Relaxed structures: R-3m Bi2Se3(0001) on P-3m1 CaMg2N2(0001)

3 cells of Bi2Se3(0001) on 4 of CaMg2N2(0001), with [1-100] along [11-20]; the film is strained by −1.9% and −1.9% in the plane and +2.0% along its normal. The learned potential PET-MAD placed the film on the substrate, for up to three pairs of terminations. DFT then relaxed up to 6 Å on each side of the interface, with the rest of the substrate held and the rest of the film rigid, and the same atoms of each slab alone.

The interface (18 Bi, 12 Ca, 24 Mg, 24 N and 27 Se atoms), relaxed in r2SCAN+rVV10:
105
Lattice="7.0463 0 0 -3.5231 6.1023 0 0 0 60.48" pbc="T T F"
Mg 1.762 1.019 7.217
Mg 5.285 1.019 7.217
Mg 0 4.07 7.217
Mg 3.523 4.07 7.217
N 0.001 2.035 7.809
N 3.524 2.035 7.809
N -1.761 5.086 7.809
N 1.762 5.086 7.809
Ca 0.007 0.004 9.41
Ca 3.53 0.004 9.41
Ca -1.755 3.055 9.41
Ca 1.768 3.055 9.41
N 1.763 1.017 11.036
N 5.286 1.017 11.036
N 0.001 4.068 11.036
N 3.524 4.068 11.036
Mg 0.001 2.034 11.581
Mg 3.524 2.034 11.581
Mg -1.761 5.085 11.581
Mg 1.762 5.085 11.581
Mg 1.762 1.017 13.271
Mg 5.285 1.017 13.271
Mg 0 4.068 13.271
Mg 3.523 4.068 13.271
N 0 2.034 13.829
N 3.523 2.034 13.829
N -1.762 5.085 13.829
N 1.762 5.085 13.829
Ca 0 0 15.445
Ca 3.523 0 15.445
Ca -1.762 3.051 15.445
Ca 1.762 3.051 15.445
N 1.762 1.017 17.062
N 5.285 1.017 17.062
N 0 4.068 17.062
N 3.523 4.068 17.062
Mg 0 2.034 17.62
Mg 3.523 2.034 17.62
Mg -1.762 5.085 17.62
Mg 1.762 5.085 17.62
Mg 1.762 1.016 19.322
Mg 5.284 1.018 19.323
Mg -0.001 4.069 19.323
Mg 3.524 4.069 19.321
N 0.001 2.034 19.865
N 3.523 2.034 19.866
N -1.761 5.085 19.866
N 1.762 5.085 19.865
Ca 0.002 0 21.502
Ca 3.523 0.002 21.509
Ca 1.766 3.049 21.498
Ca -1.763 3.052 21.508
N 1.766 1.025 23.037
N 5.299 1.01 23.043
N -0.01 4.075 23.04
N 3.52 4.062 23.042
Mg 0.014 2.036 23.711
Mg 3.524 2.034 23.715
Mg -1.775 5.094 23.714
Mg 1.768 5.075 23.713
Se 4.459 1.523 26.338
Se 0.934 3.557 26.265
Se -2.609 5.584 26.361
Bi 3.256 3.527 27.947
Bi -0.249 5.579 27.94
Bi -0.227 1.544 28.024
Se 2.099 1.502 29.886
Se -1.415 3.554 29.891
Se 2.107 5.607 29.897
Bi 4.454 1.519 31.884
Bi 0.931 3.554 31.884
Bi -2.592 5.588 31.884
Se -0.245 1.52 33.483
Se 3.279 3.554 33.483
Se -0.245 5.588 33.483
Se 2.108 1.519 36.274
Se -1.415 3.553 36.274
Se 2.108 5.587 36.274
Bi 4.458 1.519 37.872
Bi 0.935 3.553 37.872
Bi -2.588 5.587 37.872
Se -0.242 1.518 39.843
Se 3.281 3.552 39.843
Se -0.242 5.586 39.843
Bi 2.105 1.519 41.815
Bi -1.418 3.554 41.815
Bi 2.105 5.588 41.815
Se 4.453 1.52 43.414
Se 0.93 3.554 43.414
Se -2.593 5.588 43.414
Se -0.24 1.519 46.205
Se 3.283 3.553 46.205
Se -0.24 5.587 46.205
Bi 2.109 1.519 47.803
Bi -1.414 3.553 47.803
Bi 2.109 5.587 47.803
Se 4.46 1.521 49.755
Se 0.937 3.555 49.755
Se -2.587 5.59 49.755
Bi -0.239 1.525 51.721
Bi 3.285 3.559 51.721
Bi -0.239 5.593 51.721
Se 2.111 1.526 53.302
Se -1.412 3.56 53.302
Se 2.111 5.594 53.302

The strained slab of R-3m Bi2Se3(0001) alone (18 Bi and 27 Se atoms), relaxed in r2SCAN+rVV10:
45
Lattice="7.0463 0 0 -3.5231 6.1023 0 0 0 40.32" pbc="T T F"
Se 4.463 1.525 6.701
Se 0.938 3.56 6.699
Se -2.582 5.593 6.7
Bi -0.236 1.526 8.281
Bi 3.285 3.561 8.28
Bi -0.237 5.596 8.281
Se -1.409 3.56 10.248
Se 2.115 5.594 10.249
Se 2.114 1.528 10.25
Bi 4.461 1.528 12.203
Bi 0.938 3.563 12.203
Bi -2.586 5.597 12.203
Se -0.238 1.529 13.802
Se 3.285 3.563 13.802
Se -0.238 5.597 13.802
Se 2.115 1.528 16.593
Se -1.408 3.562 16.593
Se 2.115 5.596 16.593
Bi 4.465 1.528 18.191
Bi 0.941 3.562 18.191
Bi -2.582 5.596 18.191
Se -0.236 1.527 20.162
Se 3.287 3.561 20.162
Se -0.236 5.595 20.162
Bi 2.112 1.528 22.133
Bi -1.411 3.563 22.133
Bi 2.112 5.597 22.133
Se 4.46 1.529 23.732
Se 0.936 3.563 23.732
Se -2.587 5.597 23.732
Se -0.234 1.528 26.523
Se 3.289 3.562 26.523
Se -0.234 5.596 26.523
Bi 2.116 1.528 28.121
Bi -1.407 3.562 28.121
Bi 2.116 5.596 28.121
Se 4.466 1.53 30.074
Se 0.943 3.565 30.074
Se -2.58 5.599 30.074
Bi -0.232 1.534 32.04
Bi 3.291 3.568 32.04
Bi -0.232 5.602 32.04
Se 2.117 1.535 33.621
Se -1.406 3.569 33.621
Se 2.117 5.603 33.621
